Relaxed surfaces of BaCa3Se4 (R-3m)

Miller indices refer to the conventional cell with roughly a = 4.3 Å, c = 42.2 Å. A slab's termination, or an adsorbate's site, needn't be the most stable one. Unless it was free, the lattice is the bulk crystal's, which may come from another functional.

A (01-18) slab (4 Ba, 12 Ca and 16 Se atoms), relaxed in r2SCAN+rVV10:
32
Lattice="4.2931 0 0 0 17.2477 0 0 0 25.2612" pbc="T T F"
Se 0 4.15 7.803
Ba 2.147 6.634 7.815
Se 0 9.025 8.035
Ca 2.147 2.056 8.148
Se 0 13.114 8.189
Se 0 17.225 8.155
Ca 2.147 11.057 8.28
Ca 2.147 15.17 8.339
Ba 0 4.437 11.005
Ca 0 8.882 11.039
Se 2.147 2.022 11.053
Se 2.147 6.829 11.052
Ca 0 17.208 11.146
Se 2.147 10.968 11.159
Ca 0 13.055 11.153
Se 2.147 15.138 11.236
Se 0 8.822 14.025
Ca 2.147 6.752 14.116
Ca 2.147 10.904 14.108
Se 0 12.992 14.103
Se 0 4.69 14.208
Ca 2.147 15.077 14.223
Se 0 17.131 14.209
Ba 2.147 2.275 14.256
Ca 0 8.79 16.922
Ca 0 12.903 16.982
Ca 0 4.656 17.113
Se 2.147 6.735 17.107
Se 2.147 10.845 17.072
Se 2.147 14.934 17.227
Ba 0 0.078 17.446
Se 2.147 2.562 17.458

A (01-15) slab (6 Ba, 18 Ca and 24 Se atoms), relaxed in r2SCAN+rVV10:
48
Lattice="8.5862 0 0 2.1465 15.4137 0 0 0 26.0128" pbc="T T F"
Ba 2.147 14.779 7.507
Se 4.248 12.745 8.143
Se 8.638 12.735 8.122
Ca 2.151 10.875 8.937
Ca 6.439 10.941 8.866
Se 4.304 8.875 9.292
Se 8.577 8.877 9.291
Ca 2.143 6.943 9.809
Ca 6.443 6.945 9.813
Se 4.293 4.92 10.068
Se 8.586 4.893 10.062
Se 8.587 0.877 10.407
Ca 2.172 2.945 10.566
Ca 6.412 2.943 10.568
Se 4.289 0.974 10.848
Ba 4.342 13.953 11.11
Ba 8.533 13.954 11.097
Se 6.451 11.55 11.745
Se 2.131 11.576 11.781
Ca 4.289 9.565 12.206
Ca 8.59 9.567 12.163
Se 2.126 7.511 12.628
Se 6.461 7.511 12.631
Ca 4.293 5.465 13.006
Ca 8.586 5.465 13.006
Se 2.125 3.418 13.381
Se 6.46 3.419 13.385
Ca 4.298 1.364 13.807
Ca 8.583 1.363 13.85
Se 8.602 14.767 14.232
Se 4.282 14.793 14.267
Ba 2.2 12.39 14.916
Ba 6.391 12.39 14.902
Se 4.298 9.956 15.165
Ca 2.174 7.987 15.445
Ca 6.415 7.985 15.447
Se 8.585 10.052 15.606
Se 4.293 6.01 15.945
Se 8.587 6.036 15.95
Ca 2.143 3.984 16.2
Ca 6.443 3.987 16.204
Se 4.282 2.055 16.721
Se 8.596 2.053 16.722
Ca 6.435 0.055 17.076
Ca 4.294 15.403 17.147
Se 2.095 13.609 17.891
Se 6.485 13.599 17.87
Ba 8.586 11.565 18.506

A (0 1 -1 11) slab (8 Ba, 24 Ca and 32 Se atoms), relaxed in r2SCAN+rVV10:
64
Lattice="8.5862 0 0 2.1465 19.6221 0 0 0 26.4965" pbc="T T F"
Ca 8.586 15.766 8.191
Se 2.108 17.44 8.262
Se 6.478 17.439 8.267
Se 4.279 1.888 8.629
Se 8.599 1.889 8.643
Ca 4.294 19.331 8.584
Ca 8.585 19.452 8.639
Ba 2.147 4.265 9.03
Ba 6.439 4.265 9.026
Se 4.294 6.59 9.603
Se 8.585 6.593 9.585
Ca 2.138 8.533 10.083
Ca 6.448 8.533 10.084
Se 4.293 10.563 10.302
Se 8.586 10.599 10.3
Ca 2.201 12.558 10.782
Ca 6.385 12.558 10.781
Se 8.586 14.608 10.791
Se 4.294 14.592 11.008
Ca 2.217 16.737 11.148
Ca 6.369 16.738 11.15
Se 4.291 18.81 11.459
Se 8.589 18.787 11.487
Ba 4.297 1.573 11.836
Ba 8.583 1.574 11.837
Se 2.156 3.943 12.285
Se 6.43 3.944 12.281
Ca 4.292 5.945 12.533
Ca 8.587 5.94 12.557
Se 2.159 8.016 12.904
Se 6.427 8.016 12.905
Ca 8.586 10.065 13.239
Ca 4.293 10.057 13.258
Se 2.134 12.105 13.592
Se 6.452 12.106 13.592
Ca 4.292 14.181 13.939
Ca 8.587 14.176 13.963
Se 2.137 16.178 14.211
Se 6.449 16.177 14.216
Ba 4.296 18.547 14.66
Ba 8.583 18.548 14.66
Se 4.29 1.334 15.009
Se 8.589 1.311 15.038
Ca 2.076 3.384 15.349
Ca 6.51 3.384 15.347
Se 8.586 5.529 15.488
Se 4.293 5.513 15.705
Ca 2.092 7.563 15.715
Ca 6.494 7.563 15.715
Se 4.293 9.522 16.197
Se 8.586 9.558 16.195
Ca 2.155 11.588 16.413
Ca 6.432 11.588 16.413
Se 4.294 13.528 16.912
Se 8.585 13.531 16.894
Ba 2.146 15.857 17.466
Ba 6.441 15.856 17.47
Ca 4.294 0.669 17.857
Ca 8.585 0.79 17.913
Se 4.28 18.232 17.854
Se 8.6 18.233 17.868
Se 2.186 2.681 18.234
Se 6.402 2.682 18.23
Ca 4.293 4.355 18.305
